Relaxed structures from a DFT study of an O vacancy holding one H in amorphous In-Zn oxide (In:Zn = 1:3)

They can include metastable forms and reference structures, such as a clean host or a free molecule. Learned potentials proposed many of the starting structures, and made any amorphous part.

A periodic cell (HIn18O80Zn54, net moment 1 μB), relaxed in HSE06:
153
Lattice="12.4634 0 0 0 12.4634 0 0 0 12.4634" pbc="T T T"
In 0.778 6.958 0
Zn 7.645 10.767 0.003
O 0.464 4.912 0.07
Zn 7.994 7.346 0.15
O 10.554 3.478 0.195
O 10.017 7.018 0.185
O 3.247 3.617 0.522
Zn 11.068 5.212 0.77
Zn 3.884 5.43 0.78
In 10.527 9.059 0.883
O 6.236 11.678 0.944
O 6.004 2.396 1.01
Zn 6.87 4.256 1.142
O 0.745 1.847 1.188
Zn 9.092 2.77 1.249
Zn 3.051 8.261 1.192
O 4.94 8.805 1.203
Zn 4.162 2.086 1.327
O 0.036 8.391 1.33
Zn 0.772 10.416 1.282
Zn 10.087 12.062 1.296
O 3.279 0.347 1.442
Zn 1.499 3.727 1.357
O 8.975 10.397 1.44
In 4.358 10.968 1.386
O 2.438 6.499 1.621
Zn 6.777 0.814 1.814
O 8.802 0.993 1.919
O 2.498 9.97 1.949
O 5.491 5.441 1.953
O 7.71 7.386 2.068
O 11.593 11.025 2.081
O 8.441 4.247 2.418
O 11.26 5.761 2.622
In 5.774 7.609 2.8
In 9.226 6.24 2.862
O 10.108 8.299 2.901
Zn 0.308 1.651 3.061
Zn 4.947 4.08 3.2
O 1.194 3.438 3.299
Zn 3.045 0.552 3.505
O 4.153 2.236 3.452
In 12.07 7.846 3.482
In 8.581 9.551 3.48
Zn 2.827 6.523 3.631
O 6.543 9.496 3.654
O 4.095 11.348 3.687
O 6.725 0.612 3.852
O 11.028 1.061 3.888
Zn 0.059 4.86 3.874
In 8.856 0.686 3.988
O 3.877 8.196 3.973
O 1.204 0.191 4.06
In 11.809 11.489 4.114
In 2.646 9.893 4.162
O 1.04 6.561 4.282
O 0.518 9.612 4.299
Zn 5.94 11.336 4.257
Zn 8.05 3.901 4.37
O 3.635 4.96 4.415
Zn 2.679 3.273 4.615
O 9.33 11.217 4.59
O 6.188 3.809 4.712
O 8.762 5.673 4.826
Zn 5.627 1.932 4.897
O 6.089 6.96 4.874
O 8.83 2.313 5.301
O 11.54 4.047 5.367
O 11.242 7.29 5.393
Zn 5.486 8.81 5.378
Zn 10.811 2.258 5.464
Zn 5.208 5.344 5.538
O 2.69 1.776 5.807
Zn 10.43 5.535 5.751
Zn 7.775 7.052 5.832
O 8.76 8.738 5.819
O 6.323 10.728 6.041
Zn 1.004 0.704 6.125
Zn 0.544 6.697 6.218
O 12.103 11.557 6.201
Zn 0.467 9.806 6.365
O 2.434 10.023 6.366
In 8.346 10.665 6.638
O 1.394 5.04 6.765
O 5.736 1.8 6.875
O 11.931 1.748 6.984
Zn 0.12 3.625 7.049
Zn 7.922 1.897 7.051
In 10.375 8.157 7.204
O 4.899 8.656 7.252
In 3.717 1.234 7.54
O 4.826 5.231 7.463
O 0.092 8.238 7.452
O 8.681 0.169 7.564
O 10.38 6.019 7.625
Zn 10.852 12.18 7.603
O 7.467 6.745 7.732
Zn 3.025 8.657 7.683
O 10.152 10.246 7.817
Zn 5.494 10.508 7.786
Zn 5.499 6.963 7.996
O 1.715 0.523 8.065
O 7.795 3.559 8.051
In 2.812 4.92 8.204
Zn 2.32 11.205 8.151
In 5.771 3.463 8.348
Zn 8.632 5.292 8.357
O 4.238 11.811 8.477
O 3.701 2.995 8.616
O 7.322 10.245 8.623
O 2.65 7.035 8.69
O 0.023 3.755 9.025
Zn 0.245 1.494 9.066
Zn 11.44 5.329 9.123
Zn 7.514 8.277 9.114
Zn 0.843 8.01 9.246
O 1.945 9.673 9.208
Zn 7.515 12.236 9.229
O 9.458 8.138 9.355
O 11.313 0.034 9.493
O 5.889 7.486 9.858
In 9.613 10.139 9.859
O 6.273 0.945 10.054
O 9.688 5.222 10.067
O 2.605 4.819 10.329
O 5.622 3.934 10.435
O 12.276 6.856 10.419
Zn 4.693 12.307 10.442
Zn 9.805 0.791 10.622
Zn 3.146 6.726 10.555
Zn 10.274 7.046 10.717
Zn 3.732 3.21 10.771
Zn 0.909 3.974 10.779
O 8.598 11.668 10.818
O 0.753 1.986 10.938
Zn 6.052 5.745 10.929
Zn 9.378 3.639 11.002
Zn 2.428 10.035 11.037
O 3.683 1.313 11.22
Zn 11.926 11.525 11.161
Zn 6.479 2.28 11.416
O 10.978 9.815 11.415
O 4.303 10.521 11.449
In 5.375 8.66 11.582
O 2.286 8.163 11.709
O 7.442 8.968 11.684
H 7.397 5.919 11.943
O 4.561 6.613 11.855
O 1.223 11.311 11.969
O 10.872 0.39 12.215
O 7.924 3.321 12.154
In 1.989 0.812 12.266
Zn 11.799 2.072 12.334

A periodic cell (HIn18O80Zn54, charge -1), relaxed in r2SCAN:
153
Lattice="12.4634 0 0 0 12.4634 0 0 0 12.4634" pbc="T T T"
In 1.135 7.03 0.049
O 10.136 7.026 0
O 0.606 4.955 0.111
O 10.511 3.626 0.17
O 3.314 3.592 0.564
Zn 11.19 5.369 0.602
Zn 3.944 5.427 0.674
O 6.247 2.381 0.775
In 10.503 9.006 0.907
O 6.254 11.653 0.945
Zn 9.03 2.714 1.005
O 0.689 1.879 1.163
Zn 4.354 2.077 1.234
Zn 0.712 10.413 1.234
Zn 6.813 4.312 1.259
O 0.068 8.386 1.339
O 4.989 8.818 1.261
In 4.31 11.073 1.338
Zn 10.055 12.004 1.252
O 3.267 0.459 1.389
Zn 1.562 3.703 1.403
O 8.918 10.338 1.424
O 2.573 6.517 1.642
O 7.749 7.032 1.582
Zn 3.157 8.335 1.727
Zn 6.838 0.788 1.769
O 8.86 0.982 1.86
O 2.442 10.102 1.952
O 5.401 5.394 2.059
O 11.525 10.961 2.067
O 8.415 4.042 2.407
O 11.245 5.729 2.553
In 5.991 7.469 2.572
In 9.196 6.094 2.728
O 10.004 8.194 2.877
Zn 0.384 1.563 3.058
O 4.386 2.147 3.31
Zn 4.793 4.028 3.265
O 1.189 3.38 3.366
In 11.983 7.785 3.503
Zn 3.097 0.715 3.594
O 6.544 9.4 3.633
In 8.61 9.574 3.557
Zn 2.786 6.505 3.709
O 4.111 11.43 3.676
O 6.802 0.579 3.78
Zn 12.391 4.767 3.82
In 8.908 0.748 3.943
O 3.56 8.331 3.893
O 11.108 1.087 3.951
O 1.268 12.438 3.999
In 11.712 11.451 4.139
O 0.958 6.471 4.234
In 2.442 10.19 4.179
Zn 5.937 11.311 4.251
Zn 8.019 3.864 4.383
O 0.334 9.576 4.372
O 3.595 4.963 4.481
O 9.44 11.259 4.553
O 6.165 3.804 4.739
O 8.66 5.697 4.737
O 6.02 6.906 4.674
Zn 5.704 1.887 4.845
Zn 2.378 3.546 5.011
Zn 5.176 8.675 5.039
O 8.845 2.311 5.343
O 11.454 4.057 5.405
O 11.168 7.138 5.45
Zn 10.823 2.232 5.554
Zn 5.221 5.332 5.554
O 2.674 1.712 5.665
Zn 7.661 7.131 5.75
O 8.759 8.758 5.711
Zn 10.219 5.449 5.838
Zn 0.99 0.674 6.148
O 6.438 11.05 6.056
Zn 0.522 6.586 6.173
O 12.084 11.627 6.255
O 1.53 4.824 6.436
Zn 0.344 9.797 6.444
O 2.302 10.111 6.364
In 8.379 10.679 6.622
O 5.739 1.791 6.82
O 4.826 8.728 6.91
O 11.966 1.822 7.115
Zn 7.908 1.92 7.099
Zn 0.063 3.699 7.095
In 10.318 8.062 7.232
O 0.074 8.134 7.431
In 3.747 1.176 7.466
O 4.763 5.289 7.453
O 8.722 0.212 7.619
O 7.309 6.921 7.645
Zn 3.021 8.696 7.593
Zn 10.787 12.199 7.647
O 10.12 5.883 7.735
Zn 5.527 10.434 7.668
O 10.173 10.232 7.756
Zn 5.364 7.093 7.904
O 7.725 3.647 7.997
O 1.724 0.512 8.055
In 2.655 4.894 8.197
Zn 2.312 11.184 8.154
In 5.691 3.495 8.257
O 4.234 11.734 8.383
O 3.619 2.979 8.498
O 2.624 7.015 8.506
Zn 8.322 5.455 8.558
O 7.37 10.183 8.591
O 0.346 4.423 8.88
Zn 0.273 1.338 9.104
Zn 10.991 4.954 9.233
Zn 0.951 7.929 9.181
O 1.955 9.653 9.194
Zn 7.424 12.15 9.167
O 9.55 8.091 9.298
Zn 7.32 8.075 9.418
O 11.194 0.076 9.544
O 5.203 8.049 9.607
In 9.396 10.108 9.753
O 6.163 0.822 9.919
O 7.746 6.269 10.344
Zn 3.538 6.786 10.333
O 5.643 3.643 10.394
O 2.776 4.878 10.351
Zn 4.607 12.242 10.39
O 0.115 7.059 10.635
Zn 3.72 3.15 10.691
Zn 10.786 7.632 10.686
Zn 9.641 0.745 10.792
O 0.639 2.159 10.846
Zn 9.628 3.816 10.797
Zn 0.95 4.179 10.752
O 8.497 11.611 10.84
Zn 2.427 9.998 11.042
O 3.525 1.266 11.053
Zn 6.306 5.277 11.143
Zn 11.826 11.457 11.124
Zn 6.644 2.127 11.244
O 10.857 9.72 11.341
O 8.605 2.28 11.363
O 7.343 8.897 11.5
In 5.194 8.639 11.621
O 4.234 10.643 11.552
O 2.72 8.15 11.678
O 4.905 6.43 11.797
O 1.146 11.292 11.912
Zn 8.157 7.148 12.106
O 10.928 0.383 12.237
In 1.914 0.836 12.232
Zn 11.733 2.164 12.311
H 7.485 4.719 12.303
Zn 7.569 10.643 12.434

A periodic cell (HIn18O80Zn54, charge -1), relaxed in HSE06:
153
Lattice="12.4634 0 0 0 12.4634 0 0 0 12.4634" pbc="T T T"
O 10.136 7.035 0.006
O 0.61 4.977 0.106
In 1.134 7.045 0.054
O 10.524 3.613 0.184
O 3.317 3.603 0.589
Zn 11.194 5.364 0.604
Zn 3.943 5.438 0.691
O 6.252 2.373 0.783
In 10.505 8.996 0.914
Zn 9.038 2.706 1.015
O 6.258 11.625 0.975
O 0.71 1.871 1.161
Zn 4.354 2.084 1.233
Zn 0.717 10.413 1.242
Zn 6.814 4.314 1.268
O 0.061 8.387 1.342
O 4.997 8.792 1.268
In 4.312 11.064 1.326
Zn 10.067 11.997 1.267
O 3.287 0.446 1.372
Zn 1.559 3.705 1.399
O 8.937 10.323 1.426
O 2.563 6.533 1.643
O 7.759 7.007 1.591
Zn 6.85 0.776 1.767
Zn 3.17 8.34 1.756
O 8.869 0.973 1.877
O 2.452 10.108 1.955
O 5.404 5.4 2.067
O 11.537 10.969 2.086
O 8.421 4.046 2.405
O 11.231 5.736 2.553
In 6.017 7.465 2.57
In 9.199 6.09 2.735
O 10.006 8.197 2.885
Zn 0.381 1.568 3.057
O 4.374 2.147 3.31
Zn 4.781 4.031 3.269
O 1.167 3.391 3.363
In 11.974 7.797 3.514
Zn 3.108 0.691 3.572
O 6.572 9.387 3.628
In 8.627 9.576 3.566
Zn 2.763 6.503 3.706
O 4.113 11.41 3.682
O 6.81 0.58 3.783
Zn 12.376 4.779 3.828
In 8.908 0.739 3.949
O 3.536 8.336 3.906
O 11.105 1.085 3.951
O 1.268 12.446 3.993
In 11.723 11.463 4.142
O 0.939 6.484 4.237
In 2.441 10.191 4.179
Zn 5.955 11.304 4.231
Zn 8.014 3.868 4.376
O 0.338 9.585 4.361
O 3.583 4.967 4.478
O 9.442 11.26 4.544
O 6.161 3.807 4.733
O 8.658 5.703 4.731
O 6.019 6.914 4.666
Zn 5.703 1.892 4.835
Zn 2.367 3.544 5.002
Zn 5.162 8.666 5.03
O 8.84 2.304 5.33
O 11.444 4.072 5.415
Zn 10.82 2.246 5.541
Zn 5.212 5.337 5.539
O 11.165 7.158 5.456
O 2.669 1.718 5.676
Zn 7.662 7.145 5.746
O 8.771 8.765 5.723
Zn 10.214 5.47 5.837
O 6.456 11.037 6.039
Zn 0.984 0.679 6.156
Zn 0.512 6.59 6.177
O 12.075 11.626 6.248
O 1.527 4.826 6.442
Zn 0.345 9.798 6.43
O 2.297 10.115 6.354
In 8.377 10.672 6.634
O 5.727 1.8 6.819
O 4.817 8.734 6.907
O 11.957 1.823 7.106
Zn 7.903 1.92 7.09
Zn 0.062 3.694 7.097
In 10.317 8.068 7.242
O 4.76 5.293 7.443
O 0.062 8.144 7.433
In 3.738 1.19 7.456
O 8.714 0.207 7.617
O 7.297 6.932 7.64
Zn 3.019 8.7 7.596
Zn 5.528 10.445 7.643
O 10.109 5.903 7.731
Zn 10.783 12.199 7.652
O 10.164 10.233 7.761
Zn 5.36 7.101 7.901
O 7.713 3.65 7.987
O 1.727 0.515 8.056
Zn 2.332 11.191 8.135
In 5.688 3.507 8.231
In 2.656 4.899 8.187
O 4.242 11.757 8.363
O 3.626 2.988 8.476
Zn 8.308 5.466 8.544
O 2.616 7.01 8.493
O 7.369 10.18 8.589
O 0.337 4.424 8.877
Zn 0.277 1.329 9.112
Zn 10.984 4.96 9.221
Zn 0.958 7.94 9.176
O 1.968 9.665 9.188
Zn 7.43 12.134 9.174
O 9.558 8.102 9.303
Zn 7.313 8.073 9.428
O 11.203 0.07 9.547
O 5.19 8.029 9.62
In 9.406 10.106 9.747
O 6.178 0.789 9.957
O 2.778 4.866 10.326
O 7.739 6.266 10.341
Zn 3.53 6.78 10.33
O 5.65 3.632 10.363
Zn 4.603 12.24 10.389
Zn 3.729 3.135 10.646
O 0.123 7.094 10.647
Zn 0.953 4.183 10.746
Zn 10.792 7.655 10.705
Zn 9.639 0.724 10.812
Zn 9.621 3.821 10.821
O 8.509 11.585 10.838
O 0.648 2.159 10.851
O 3.51 1.262 11.045
Zn 2.433 9.993 11.042
Zn 6.289 5.274 11.116
Zn 11.829 11.455 11.135
Zn 6.655 2.131 11.242
O 8.615 2.27 11.374
O 10.851 9.726 11.352
O 7.316 8.879 11.514
In 5.182 8.616 11.629
O 4.242 10.626 11.559
O 2.717 8.142 11.674
O 4.897 6.419 11.797
O 1.154 11.298 11.917
Zn 8.157 7.136 12.106
O 10.931 0.379 12.245
In 1.923 0.832 12.236
Zn 11.748 2.154 12.315
H 7.482 4.717 12.295
Zn 7.571 10.618 12.447

A periodic cell (HIn18O80Zn54, charge +1), relaxed in r2SCAN:
153
Lattice="12.4634 0 0 0 12.4634 0 0 0 12.4634" pbc="T T T"
In 0.791 6.899 0.042
O 10.569 3.472 0.149
O 0.497 4.85 0.145
O 9.99 6.912 0.114
Zn 7.884 7.072 0.098
O 3.365 3.595 0.484
Zn 4.491 1.979 0.697
O 6.372 2.532 0.693
Zn 11.067 5.177 0.773
Zn 3.84 5.452 0.815
In 10.458 8.951 0.824
Zn 8.936 2.729 0.895
O 6.261 11.707 0.862
Zn 6.87 4.685 1.025
O 0.81 1.763 1.198
Zn 3.018 8.276 1.213
O 4.915 8.787 1.169
Zn 0.729 10.362 1.245
O 3.45 0.419 1.337
Zn 1.612 3.633 1.331
O 0.004 8.369 1.324
In 4.397 10.941 1.347
Zn 10.086 12.005 1.307
O 8.971 10.358 1.422
Zn 6.839 0.842 1.706
O 2.404 6.516 1.673
O 8.84 1.012 1.831
O 2.475 10.005 1.924
O 7.682 7.329 2.04
O 5.372 5.464 2.062
O 11.61 11.034 2.09
O 8.415 4.228 2.2
O 11.292 5.763 2.611
In 9.236 6.213 2.827
In 5.739 7.6 2.796
O 10.1 8.254 2.876
Zn 0.344 1.62 3.085
O 1.208 3.417 3.238
Zn 4.842 3.985 3.176
Zn 3.073 0.568 3.287
In 12.062 7.805 3.497
In 8.565 9.513 3.466
O 6.51 9.501 3.622
O 4.102 11.363 3.611
O 4.068 2.205 3.663
Zn 2.829 6.544 3.688
O 6.728 0.641 3.75
Zn 0.069 4.829 3.798
In 8.873 0.697 3.907
O 11.08 1.052 3.913
O 3.849 8.223 3.982
In 11.785 11.452 4.116
O 1.31 0.211 4.153
Zn 8.021 3.853 4.187
In 2.628 9.944 4.155
Zn 5.939 11.362 4.197
O 0.491 9.579 4.322
O 1.037 6.499 4.396
O 3.594 4.961 4.468
O 9.331 11.22 4.549
Zn 2.637 3.266 4.606
O 6.191 3.773 4.63
O 8.785 5.57 4.781
Zn 5.639 1.891 4.898
O 6.067 6.944 4.859
O 8.848 2.333 5.229
O 11.636 3.999 5.334
O 11.164 7.207 5.402
Zn 5.477 8.809 5.369
Zn 10.806 2.253 5.469
Zn 5.239 5.295 5.501
Zn 7.777 6.996 5.742
O 8.717 8.715 5.713
Zn 10.424 5.41 5.787
O 6.264 10.76 5.999
Zn 0.874 0.655 6.145
O 2.064 2.393 6.208
O 12.056 11.541 6.209
Zn 0.454 6.694 6.253
Zn 0.429 9.783 6.386
O 2.4 10.014 6.372
In 8.298 10.64 6.57
O 5.36 1.808 6.804
Zn 0.423 3.371 6.762
O 11.764 1.733 7.127
Zn 8.217 1.937 7.073
In 10.292 8.107 7.181
O 4.911 8.638 7.251
O 0.875 5.136 7.447
O 4.811 5.179 7.431
O 8.679 0.155 7.524
O 0.024 8.227 7.474
In 3.474 1.304 7.582
O 7.469 6.757 7.65
Zn 10.766 12.168 7.592
O 10.327 5.914 7.685
Zn 3.038 8.646 7.661
O 10.103 10.22 7.741
Zn 5.424 10.539 7.748
O 7.764 3.523 7.956
Zn 5.501 6.917 7.992
O 1.578 0.458 8.055
Zn 2.268 11.159 8.144
In 2.821 4.936 8.218
In 5.728 3.335 8.302
Zn 8.544 5.268 8.275
O 7.269 10.205 8.548
O 4.14 11.809 8.466
O 3.621 3.02 8.73
O 2.684 7.031 8.678
Zn 11.838 5.395 8.809
Zn 0.013 1.447 9.113
Zn 7.503 8.258 9.111
O 1.93 9.631 9.21
Zn 7.45 12.139 9.17
Zn 0.833 8.015 9.255
O 9.461 8.109 9.302
O 11.111 12.425 9.541
O 11.683 3.653 9.626
O 6.23 0.972 9.802
In 9.656 10.127 9.811
O 5.943 7.367 9.863
O 9.183 5.286 10.221
O 2.431 4.808 10.343
O 12.271 6.769 10.34
O 5.694 3.906 10.398
Zn 4.711 12.307 10.369
Zn 10.042 3.533 10.637
Zn 3.107 6.695 10.557
Zn 10.323 7.012 10.632
Zn 9.603 0.648 10.826
Zn 3.73 3.307 10.776
Zn 0.765 3.919 10.84
O 8.472 11.519 10.798
O 0.749 1.892 10.911
H 8.453 5.342 10.872
Zn 2.46 10.001 11.024
Zn 6.734 2.325 11.115
Zn 6.159 5.679 11.128
O 8.678 2.28 11.23
Zn 11.925 11.488 11.158
O 3.791 1.353 11.269
O 10.997 9.751 11.383
O 4.331 10.513 11.405
In 5.378 8.592 11.546
O 2.261 8.139 11.711
O 7.464 8.821 11.711
O 4.522 6.543 11.832
O 1.231 11.264 11.938
O 10.908 0.325 12.241
In 2.015 0.752 12.221
Zn 11.806 2.007 12.428
Zn 7.615 10.641 12.46

A periodic cell (HIn18O80Zn54, charge +1), relaxed in HSE06:
153
Lattice="12.4634 0 0 0 12.4634 0 0 0 12.4634" pbc="T T T"
Zn 7.628 10.627 0.008
O 0.485 4.87 0.148
In 0.785 6.904 0.062
O 9.999 6.92 0.108
Zn 7.896 7.074 0.098
O 10.568 3.461 0.159
O 3.365 3.598 0.483
Zn 4.485 1.976 0.671
O 6.372 2.498 0.69
Zn 11.055 5.168 0.782
Zn 3.852 5.455 0.808
In 10.456 8.931 0.822
Zn 8.933 2.717 0.902
O 6.266 11.672 0.895
Zn 6.879 4.705 1.045
O 0.82 1.768 1.196
Zn 3.029 8.269 1.201
O 4.921 8.777 1.174
O 3.457 0.4 1.321
Zn 1.612 3.64 1.326
O 12.453 8.363 1.335
Zn 0.735 10.354 1.252
In 4.396 10.926 1.339
Zn 10.105 12 1.327
O 9.001 10.343 1.424
Zn 6.845 0.823 1.711
O 2.402 6.514 1.66
O 8.847 1 1.852
O 2.484 9.993 1.923
O 7.678 7.28 2.04
O 5.365 5.47 2.07
O 11.636 11.054 2.115
O 8.419 4.223 2.21
O 11.269 5.77 2.615
In 9.23 6.21 2.845
In 5.756 7.604 2.797
O 10.09 8.253 2.883
Zn 0.34 1.643 3.083
O 1.195 3.437 3.233
Zn 4.839 3.991 3.188
Zn 3.089 0.551 3.275
In 12.045 7.819 3.507
In 8.588 9.532 3.476
O 6.545 9.489 3.606
O 4.102 11.34 3.607
O 4.061 2.201 3.663
Zn 2.817 6.538 3.674
O 6.73 0.639 3.762
Zn 0.056 4.845 3.799
In 8.87 0.693 3.919
O 11.077 1.051 3.917
O 3.856 8.213 3.973
O 1.311 0.239 4.148
In 2.644 9.918 4.146
In 11.848 11.485 4.113
Zn 8.015 3.856 4.197
Zn 5.951 11.347 4.177
O 0.509 9.583 4.307
O 1.024 6.52 4.386
O 3.582 4.961 4.466
Zn 2.631 3.258 4.593
O 6.184 3.78 4.638
O 9.289 11.228 4.565
O 8.781 5.574 4.787
Zn 5.631 1.898 4.896
O 6.072 6.954 4.858
O 8.844 2.324 5.231
O 11.627 4.008 5.337
O 11.163 7.219 5.404
Zn 5.482 8.809 5.367
Zn 10.803 2.26 5.464
Zn 5.221 5.313 5.491
O 8.73 8.717 5.737
Zn 10.42 5.424 5.791
Zn 7.778 7.004 5.751
O 6.27 10.737 5.979
Zn 0.872 0.669 6.156
O 2.064 2.398 6.208
O 12.059 11.543 6.197
Zn 0.448 6.698 6.251
Zn 0.436 9.785 6.368
O 2.402 10.012 6.358
In 8.293 10.637 6.575
O 5.347 1.828 6.811
Zn 0.422 3.376 6.753
O 11.763 1.736 7.124
Zn 8.202 1.935 7.076
In 10.295 8.115 7.184
O 4.895 8.642 7.246
O 0.879 5.139 7.442
O 4.788 5.203 7.427
O 8.675 0.151 7.524
O 0.016 8.238 7.466
In 3.473 1.323 7.585
Zn 10.761 12.167 7.589
O 10.321 5.931 7.684
O 7.46 6.76 7.657
Zn 3.031 8.649 7.665
O 10.101 10.221 7.746
Zn 5.42 10.541 7.725
O 7.743 3.53 7.947
Zn 5.498 6.935 7.997
O 1.593 0.464 8.051
Zn 2.294 11.164 8.125
In 2.809 4.951 8.223
In 5.711 3.381 8.269
Zn 8.54 5.274 8.279
O 4.148 11.827 8.449
O 7.257 10.205 8.529
O 3.616 3.042 8.706
O 2.672 7.034 8.679
Zn 11.835 5.397 8.804
Zn 0.024 1.423 9.121
Zn 7.504 8.272 9.109
Zn 0.827 8.026 9.247
O 1.929 9.646 9.204
Zn 7.466 12.11 9.177
O 9.463 8.124 9.303
O 11.125 12.41 9.544
O 11.681 3.665 9.632
O 6.247 0.914 9.849
In 9.7 10.125 9.81
O 5.939 7.384 9.865
O 9.181 5.291 10.225
O 2.428 4.803 10.334
O 12.271 6.775 10.333
O 5.693 3.89 10.37
Zn 4.705 12.297 10.37
Zn 10.041 3.543 10.649
Zn 3.081 6.692 10.562
Zn 10.329 7.016 10.625
Zn 9.605 0.627 10.842
Zn 3.731 3.299 10.755
Zn 0.757 3.927 10.844
O 8.501 11.484 10.793
O 0.749 1.894 10.92
H 8.46 5.344 10.877
Zn 2.454 9.995 11.025
Zn 6.747 2.315 11.102
Zn 6.136 5.674 11.098
O 8.693 2.269 11.223
Zn 11.929 11.485 11.176
O 3.765 1.347 11.257
O 11.009 9.743 11.394
O 4.328 10.486 11.411
In 5.38 8.583 11.555
O 2.234 8.132 11.712
O 7.447 8.814 11.726
O 4.513 6.555 11.82
O 1.24 11.272 11.947
In 2.011 0.755 12.227
O 10.911 0.319 12.252
Zn 11.81 1.999 12.432

A periodic cell (HIn18O80Zn54, charge +1), relaxed in r2SCAN:
153
Lattice="12.4634 0 0 0 12.4634 0 0 0 12.4634" pbc="T T T"
In 0.792 6.943 0.01
Zn 7.595 10.722 0.004
O 0.485 4.865 0.078
O 10.433 3.553 0.152
O 9.995 7.002 0.166
O 3.317 3.581 0.578
O 6.142 2.165 0.698
Zn 11.081 5.234 0.719
Zn 3.836 5.431 0.78
In 10.483 9.074 0.852
O 6.163 11.684 0.85
H 6.392 3.041 1.027
Zn 8.968 2.74 1.116
O 0.682 1.903 1.169
Zn 4.202 1.977 1.237
Zn 6.986 5.322 1.154
Zn 3.035 8.274 1.159
O 4.909 8.844 1.182
O 0.001 8.408 1.307
Zn 0.737 10.432 1.261
Zn 10.091 12.072 1.327
O 3.181 0.344 1.433
Zn 1.558 3.715 1.407
O 8.94 10.431 1.442
In 4.286 10.993 1.388
O 2.394 6.52 1.612
Zn 6.824 0.639 1.876
O 8.795 1.008 1.923
O 7.607 7.148 1.948
O 2.447 9.962 1.952
O 5.306 5.566 2.109
O 11.569 11.017 2.096
O 8.284 4.232 2.232
O 11.274 5.741 2.578
In 9.267 6.254 2.833
In 5.719 7.695 2.828
O 10.062 8.279 2.86
Zn 0.356 1.637 3.074
Zn 4.824 4.056 3.217
O 4.405 2.15 3.255
O 1.246 3.413 3.355
In 12.072 7.856 3.444
In 8.613 9.596 3.514
Zn 2.851 6.573 3.616
O 6.577 9.529 3.562
Zn 3.083 0.718 3.659
O 4.07 11.424 3.687
Zn 0.046 4.833 3.807
O 6.776 0.537 3.872
O 11.061 1.08 3.927
In 8.898 0.708 4.009
O 3.853 8.27 4.023
O 1.22 0.161 4.095
O 1.041 6.54 4.223
In 2.596 9.981 4.162
In 11.781 11.481 4.152
Zn 7.99 3.888 4.259
O 0.466 9.612 4.33
Zn 5.899 11.287 4.268
O 3.615 5.006 4.436
O 9.401 11.23 4.621
O 6.161 3.832 4.708
Zn 5.65 1.932 4.845
O 8.74 5.633 4.755
O 6.056 6.994 4.887
Zn 2.436 3.593 5.01
O 8.829 2.365 5.288
O 11.557 4.032 5.345
O 11.232 7.23 5.338
Zn 10.81 2.256 5.514
Zn 5.369 8.765 5.458
Zn 5.199 5.361 5.552
O 2.768 1.784 5.688
Zn 10.398 5.487 5.704
O 8.766 8.71 5.739
Zn 7.759 7.034 5.779
O 6.249 10.592 6.034
Zn 1.008 0.708 6.107
Zn 0.583 6.622 6.138
O 12.101 11.564 6.264
Zn 0.435 9.78 6.392
O 2.411 9.98 6.368
O 1.562 4.859 6.486
In 8.31 10.61 6.609
O 5.761 1.785 6.81
Zn 7.878 1.87 7.007
Zn 0.113 3.648 7.043
O 11.954 1.79 7.063
In 10.385 8.114 7.15
O 0.121 8.13 7.406
O 4.851 8.573 7.361
O 8.641 0.126 7.512
In 3.761 1.191 7.493
O 4.756 5.187 7.465
O 10.373 5.966 7.582
Zn 10.775 12.128 7.618
O 7.442 6.676 7.662
Zn 2.96 8.58 7.686
O 10.134 10.199 7.788
Zn 5.455 10.424 7.822
O 1.723 0.498 8.009
O 7.814 3.499 8.084
Zn 5.465 6.862 8.071
Zn 2.296 11.155 8.088
In 5.758 3.466 8.315
In 2.677 4.822 8.259
Zn 8.627 5.25 8.288
O 4.19 11.741 8.422
O 3.702 2.931 8.628
O 7.322 10.149 8.586
O 2.564 6.954 8.703
O 0.393 4.163 8.912
Zn 0.235 1.31 9.041
Zn 11.485 5.441 9.109
Zn 7.514 8.165 9.055
Zn 7.44 12.155 9.141
O 1.88 9.649 9.18
Zn 0.814 7.99 9.253
O 9.458 8.082 9.29
O 11.134 0.072 9.524
O 6.125 0.858 9.799
In 9.508 10.094 9.828
O 5.98 7.339 9.909
O 9.698 5.257 10.024
O 2.712 4.767 10.418
Zn 4.61 12.239 10.404
O 5.738 3.856 10.465
Zn 3.194 6.691 10.543
O 12.249 6.889 10.453
Zn 10.278 7.104 10.712
Zn 9.606 0.71 10.816
Zn 3.813 3.162 10.781
Zn 0.971 3.964 10.8
O 8.453 11.597 10.794
O 0.626 2.007 10.856
Zn 9.256 3.795 10.98
Zn 2.392 10.018 11.004
Zn 6.577 2.148 11.121
Zn 11.852 11.519 11.137
O 3.652 1.277 11.232
Zn 6.207 5.647 11.173
O 8.491 2.183 11.444
O 10.907 9.808 11.374
O 4.274 10.485 11.383
In 5.378 8.621 11.56
O 2.301 8.148 11.681
O 7.474 8.931 11.662
O 4.578 6.575 11.871
O 1.163 11.297 11.924
In 1.906 0.817 12.246
O 10.886 0.394 12.251
Zn 11.715 2.138 12.34
Zn 7.992 7.23 12.422
